Relaxed structures from a DFT study of CF4 adsorbed on θ-TaN(0001), with a full layer of NH in the places of the next N

They can include metastable forms and reference structures, such as a clean host or a free molecule. Learned potentials proposed many of the starting structures, and made any amorphous part.

A slab (CF4H12N48Ta48), relaxed in r2SCAN+rVV10 with the first 36 atoms held:
113
Lattice="10.1499 0 0 -5.0749 8.79 0 0 0 28" pbc="T T F"
Ta 0 0 5
Ta 5.075 0 5
Ta 2.537 1.465 5
Ta 7.612 1.465 5
Ta 0 2.93 5
Ta 5.075 2.93 5
Ta -2.537 4.395 5
Ta 2.537 4.395 5
Ta 0 5.86 5
Ta 5.075 5.86 5
Ta -2.537 7.325 5
Ta 2.537 7.325 5
N 3.383 0 6.44
N 8.458 0 6.44
N 0.846 1.465 6.44
N 5.921 1.465 6.44
N -1.692 2.93 6.44
N 3.383 2.93 6.44
N 0.846 4.395 6.44
N 5.921 4.395 6.44
N -1.692 5.86 6.44
N 3.383 5.86 6.44
N -4.229 7.325 6.44
N 0.846 7.325 6.44
Ta 0 0 7.88
Ta 5.075 0 7.88
Ta 2.537 1.465 7.88
Ta 7.612 1.465 7.88
Ta 0 2.93 7.88
Ta 5.075 2.93 7.88
Ta -2.537 4.395 7.88
Ta 2.537 4.395 7.88
Ta 0 5.86 7.88
Ta 5.075 5.86 7.88
Ta -2.537 7.325 7.88
Ta 2.537 7.325 7.88
N 3.383 -0.001 9.313
N 8.458 -0.001 9.313
N 0.845 1.465 9.313
N 5.92 1.464 9.313
N -1.692 2.929 9.313
N 3.383 2.929 9.313
N 0.845 4.394 9.313
N 5.92 4.395 9.313
N -1.692 5.86 9.313
N 3.383 5.859 9.313
N -4.229 7.324 9.313
N 0.845 7.324 9.313
Ta 2.536 1.464 10.77
Ta 7.612 1.463 10.77
Ta -0.001 2.929 10.771
Ta 5.074 2.929 10.77
Ta 2.536 4.393 10.77
Ta 7.612 4.394 10.77
Ta -0.001 5.858 10.77
Ta 5.074 5.859 10.77
Ta -2.539 7.324 10.77
Ta 2.536 7.323 10.77
Ta -0.001 8.789 10.77
Ta 5.074 8.789 10.77
N 3.383 -0.001 12.175
N 0.845 1.464 12.176
N 5.92 1.464 12.175
N 3.383 2.929 12.175
N 8.458 2.929 12.176
N 0.845 4.394 12.176
N 5.92 4.394 12.175
N -1.693 5.86 12.175
N 3.383 5.859 12.175
N 0.845 7.324 12.175
N 5.92 7.324 12.175
N 3.382 8.788 12.175
Ta 2.537 1.464 13.637
Ta 7.612 1.462 13.636
Ta -0.001 2.928 13.643
Ta 5.075 2.928 13.638
Ta 2.537 4.392 13.637
Ta 7.612 4.394 13.636
Ta -0.002 5.858 13.637
Ta 5.074 5.858 13.638
Ta -2.539 7.324 13.638
Ta 2.536 7.322 13.638
Ta -0.001 8.788 13.638
Ta 5.073 8.788 13.637
N 3.383 0.001 14.872
N 8.458 0 14.871
N 0.848 1.463 14.871
N 5.921 1.466 14.872
N 3.384 2.931 14.871
N 8.454 2.931 14.87
N 0.848 4.399 14.871
N 5.922 4.396 14.872
N -1.692 5.862 14.871
N 3.383 5.86 14.872
N -4.229 7.326 14.872
N 0.846 7.326 14.872
H 3.388 0.007 15.884
H 8.462 0.007 15.883
H 0.866 1.444 15.881
H 5.924 1.471 15.883
H 3.386 2.937 15.883
H 8.425 2.936 15.88
H 0.867 4.43 15.88
H 5.925 4.402 15.883
H -1.688 5.866 15.883
H 3.388 5.866 15.884
H -4.226 7.331 15.883
H 0.849 7.332 15.884
F -0.676 1.864 17.947
F -0.661 4.027 17.94
F 1.205 2.932 17.954
C -0.047 2.942 18.387
F -0.054 2.946 19.711

A slab (CF4H12N48Ta48), relaxed in r2SCAN+rVV10 with the first 36 atoms held:
113
Lattice="10.1499 0 0 -5.0749 8.79 0 0 0 28" pbc="T T F"
Ta 0 0 5
Ta 5.075 0 5
Ta 2.537 1.465 5
Ta 7.612 1.465 5
Ta 0 2.93 5
Ta 5.075 2.93 5
Ta -2.537 4.395 5
Ta 2.537 4.395 5
Ta 0 5.86 5
Ta 5.075 5.86 5
Ta -2.537 7.325 5
Ta 2.537 7.325 5
N 3.383 0 6.44
N 8.458 0 6.44
N 0.846 1.465 6.44
N 5.921 1.465 6.44
N -1.692 2.93 6.44
N 3.383 2.93 6.44
N 0.846 4.395 6.44
N 5.921 4.395 6.44
N -1.692 5.86 6.44
N 3.383 5.86 6.44
N -4.229 7.325 6.44
N 0.846 7.325 6.44
Ta 0 0 7.88
Ta 5.075 0 7.88
Ta 2.537 1.465 7.88
Ta 7.612 1.465 7.88
Ta 0 2.93 7.88
Ta 5.075 2.93 7.88
Ta -2.537 4.395 7.88
Ta 2.537 4.395 7.88
Ta 0 5.86 7.88
Ta 5.075 5.86 7.88
Ta -2.537 7.325 7.88
Ta 2.537 7.325 7.88
N 3.383 -0.001 9.313
N 8.458 -0.001 9.313
N 0.845 1.464 9.313
N 5.92 1.464 9.313
N -1.692 2.929 9.313
N 3.383 2.929 9.313
N 0.845 4.395 9.313
N 5.92 4.394 9.313
N -1.692 5.86 9.313
N 3.383 5.859 9.313
N -4.229 7.324 9.313
N 0.846 7.324 9.313
Ta 2.536 1.463 10.77
Ta 7.612 1.464 10.77
Ta -0.001 2.929 10.77
Ta 5.074 2.928 10.77
Ta 2.537 4.394 10.77
Ta 7.611 4.394 10.77
Ta -0.001 5.859 10.77
Ta 5.074 5.858 10.77
Ta -2.538 7.324 10.771
Ta 2.537 7.324 10.77
Ta -0.001 8.788 10.77
Ta 5.074 8.789 10.77
N 0.845 1.465 12.175
N 5.92 1.464 12.175
N 3.382 2.929 12.175
N 8.457 2.929 12.175
N 0.845 4.394 12.175
N 5.92 4.393 12.175
N -1.692 5.859 12.176
N 3.383 5.859 12.175
N -4.229 7.324 12.176
N 0.846 7.324 12.175
N -1.692 8.789 12.176
N 3.383 8.789 12.175
Ta 2.535 1.463 13.637
Ta 7.611 1.463 13.638
Ta -0.002 2.929 13.638
Ta 5.073 2.927 13.638
Ta 2.536 4.393 13.638
Ta 7.61 4.393 13.637
Ta -0.001 5.859 13.637
Ta 5.074 5.857 13.637
Ta -2.539 7.323 13.643
Ta 2.538 7.323 13.638
Ta -0.001 8.787 13.637
Ta 5.074 8.789 13.637
N 3.385 0.004 14.871
N 8.459 0.001 14.872
N 0.846 1.466 14.871
N 5.921 1.465 14.872
N -1.691 2.931 14.872
N 3.383 2.93 14.872
N 0.846 4.396 14.872
N 5.921 4.395 14.871
N -1.689 5.857 14.87
N 3.384 5.861 14.872
N 0.847 7.326 14.871
N 5.917 7.326 14.87
H 3.404 0.036 15.88
H 8.462 0.007 15.884
H 0.85 1.471 15.883
H 5.925 1.471 15.884
H -1.688 2.936 15.883
H 3.386 2.937 15.884
H 0.85 4.402 15.884
H 5.925 4.402 15.883
H -1.671 5.837 15.88
H 3.387 5.866 15.883
H 0.849 7.332 15.883
H 5.89 7.332 15.88
F -3.163 6.239 17.944
F -1.289 7.321 17.946
F -3.163 8.402 17.949
C -2.538 7.32 18.387
F -2.538 7.317 19.71

A slab (CF4H12N48Ta48), relaxed in rev-vdW-DF2 with the first 36 atoms held:
113
Lattice="10.1844 0 0 -5.0922 8.8199 0 0 0 28.0952" pbc="T T F"
Ta 0 0 5.017
Ta 5.092 0 5.017
Ta 2.546 1.47 5.017
Ta 7.638 1.47 5.017
Ta 0 2.94 5.017
Ta 5.092 2.94 5.017
Ta -2.546 4.41 5.017
Ta 2.546 4.41 5.017
Ta 0 5.88 5.017
Ta 5.092 5.88 5.017
Ta -2.546 7.35 5.017
Ta 2.546 7.35 5.017
N 3.394 0 6.462
N 8.487 0 6.462
N 0.849 1.47 6.462
N 5.941 1.47 6.462
N -1.698 2.94 6.462
N 3.395 2.94 6.462
N 0.849 4.41 6.462
N 5.941 4.41 6.462
N -1.698 5.88 6.462
N 3.394 5.88 6.462
N -4.243 7.35 6.462
N 0.849 7.35 6.462
Ta 0 0 7.907
Ta 5.092 0 7.907
Ta 2.546 1.47 7.907
Ta 7.638 1.47 7.907
Ta 0 2.94 7.907
Ta 5.092 2.94 7.907
Ta -2.546 4.41 7.907
Ta 2.546 4.41 7.907
Ta 0 5.88 7.907
Ta 5.092 5.88 7.907
Ta -2.546 7.35 7.907
Ta 2.546 7.35 7.907
N 3.395 0 9.345
N 8.487 0 9.345
N 0.848 1.47 9.345
N 5.941 1.47 9.345
N -1.698 2.94 9.345
N 3.394 2.94 9.345
N 0.849 4.41 9.345
N 5.941 4.41 9.345
N -1.697 5.88 9.345
N 3.395 5.88 9.345
N -4.244 7.35 9.345
N 0.849 7.35 9.345
Ta 10.184 -0.001 10.806
Ta 2.545 1.469 10.806
Ta 7.638 1.469 10.806
Ta -0.001 2.939 10.806
Ta 5.091 2.939 10.806
Ta 2.546 4.409 10.806
Ta 7.638 4.409 10.807
Ta 0 5.879 10.806
Ta 5.092 5.879 10.806
Ta -2.547 7.349 10.807
Ta 2.546 7.349 10.806
Ta -0.001 8.819 10.806
N 3.394 -0.001 12.216
N 8.487 0 12.215
N 0.848 1.471 12.215
N 5.941 1.47 12.215
N -1.698 2.94 12.216
N 3.394 2.94 12.215
N 0.849 4.41 12.215
N 5.941 4.41 12.216
N -1.697 5.88 12.216
N 3.395 5.88 12.216
N -4.244 7.35 12.216
N 0.849 7.35 12.215
Ta 10.183 0 13.68
Ta 2.545 1.468 13.683
Ta 7.637 1.47 13.683
Ta -0.001 2.94 13.683
Ta 5.091 2.938 13.68
Ta 2.546 4.409 13.683
Ta 7.637 4.41 13.683
Ta 0.001 5.879 13.68
Ta 5.092 5.879 13.683
Ta -2.547 7.348 13.683
Ta 2.546 7.349 13.682
Ta -0.001 8.818 13.683
N 3.395 0.001 14.923
N 8.488 0.001 14.922
N 0.849 1.471 14.922
N 5.941 1.471 14.922
N -1.697 2.941 14.923
N 3.396 2.941 14.922
N 0.85 4.412 14.922
N 5.94 4.409 14.921
N -1.694 5.881 14.921
N 3.395 5.881 14.923
N -4.244 7.353 14.921
N 0.849 7.351 14.922
H 3.398 0.006 15.945
H 8.491 0.007 15.944
H 0.851 1.476 15.944
H 5.944 1.476 15.944
H -1.694 2.946 15.945
H 3.399 2.945 15.944
H 0.853 4.417 15.944
H 5.932 4.394 15.941
H -1.669 5.886 15.941
H 3.398 5.886 15.945
H -4.252 7.377 15.941
H 0.853 7.355 15.944
F -2.761 4.797 18.173
F 5.535 5.89 18.174
F -2.758 6.979 18.167
C -3.389 5.89 18.617
F -3.386 5.894 19.952

A slab (CF4H12N48Ta48), relaxed in vdW-DF2 with the first 36 atoms held:
113
Lattice="10.427 0 0 -5.2135 9.03 0 0 0 28.7644" pbc="T T F"
Ta 0 0 5.136
Ta 5.214 0 5.136
Ta 2.606 1.505 5.136
Ta 7.82 1.505 5.136
Ta 0 3.01 5.136
Ta 5.214 3.01 5.136
Ta -2.606 4.515 5.136
Ta 2.606 4.515 5.136
Ta 0 6.02 5.136
Ta 5.213 6.02 5.136
Ta -2.606 7.525 5.136
Ta 2.606 7.525 5.136
N 3.475 0 6.616
N 8.689 0 6.616
N 0.869 1.505 6.616
N 6.083 1.505 6.616
N -1.738 3.01 6.616
N 3.475 3.01 6.616
N 0.869 4.515 6.616
N 6.083 4.515 6.616
N -1.738 6.02 6.616
N 3.475 6.02 6.616
N -4.345 7.525 6.616
N 0.869 7.525 6.616
Ta 0 0 8.095
Ta 5.214 0 8.095
Ta 2.606 1.505 8.095
Ta 7.82 1.505 8.095
Ta 0 3.01 8.095
Ta 5.214 3.01 8.095
Ta -2.606 4.515 8.095
Ta 2.606 4.515 8.095
Ta 0 6.02 8.095
Ta 5.213 6.02 8.095
Ta -2.606 7.525 8.095
Ta 2.606 7.525 8.095
N 3.475 -0.001 9.566
N 8.688 -0.001 9.566
N 0.868 1.505 9.566
N 6.082 1.504 9.566
N -1.738 3.01 9.566
N 3.475 3.009 9.566
N 0.869 4.514 9.566
N 6.082 4.514 9.566
N -1.738 6.019 9.566
N 3.475 6.019 9.566
N -4.345 7.524 9.566
N 0.869 7.525 9.566
Ta 2.606 1.504 11.065
Ta 7.819 1.504 11.065
Ta -0.001 3.009 11.065
Ta 5.212 3.009 11.064
Ta 2.606 4.514 11.065
Ta 7.819 4.514 11.065
Ta -0.001 6.019 11.065
Ta 5.213 6.019 11.065
Ta -2.608 7.524 11.065
Ta 2.606 7.524 11.065
Ta -0.001 9.029 11.065
Ta 5.212 9.029 11.064
N 8.688 -0.001 12.506
N 0.868 1.505 12.506
N 6.082 1.504 12.506
N 3.474 3.009 12.506
N 8.688 3.01 12.507
N 0.869 4.514 12.506
N 6.081 4.514 12.507
N -1.738 6.019 12.507
N 3.475 6.019 12.507
N 0.869 7.524 12.506
N 6.081 7.525 12.506
N -1.739 9.029 12.507
Ta 10.425 0 14.008
Ta 2.605 1.502 14.011
Ta 7.819 1.504 14.011
Ta -0.002 3.009 14.011
Ta 5.211 3.007 14.008
Ta 2.606 4.513 14.011
Ta 7.818 4.514 14.011
Ta 0 6.018 14.008
Ta 5.213 6.018 14.011
Ta -2.608 7.523 14.011
Ta 2.606 7.523 14.011
Ta -0.002 9.028 14.011
N 3.475 0 15.262
N 8.689 0.001 15.26
N 0.869 1.506 15.26
N 6.082 1.505 15.26
N -1.738 3.011 15.262
N 3.476 3.01 15.26
N 0.869 4.516 15.26
N 6.08 4.512 15.258
N -1.735 6.02 15.258
N 3.476 6.02 15.262
N -4.346 7.529 15.258
N 0.869 7.525 15.26
H 3.476 0.002 16.279
H 8.692 0.004 16.277
H 0.87 1.508 16.277
H 6.083 1.509 16.277
H -1.737 3.015 16.279
H 3.478 3.013 16.277
H 0.871 4.52 16.277
H 6.07 4.495 16.273
H -1.711 6.023 16.274
H 3.479 6.024 16.279
H 0.871 7.527 16.277
H -4.357 7.551 16.273
F 7.578 4.919 18.437
F 5.668 6.025 18.432
F -2.846 7.126 18.44
C 6.941 6.023 18.887
F 6.936 6.021 20.237
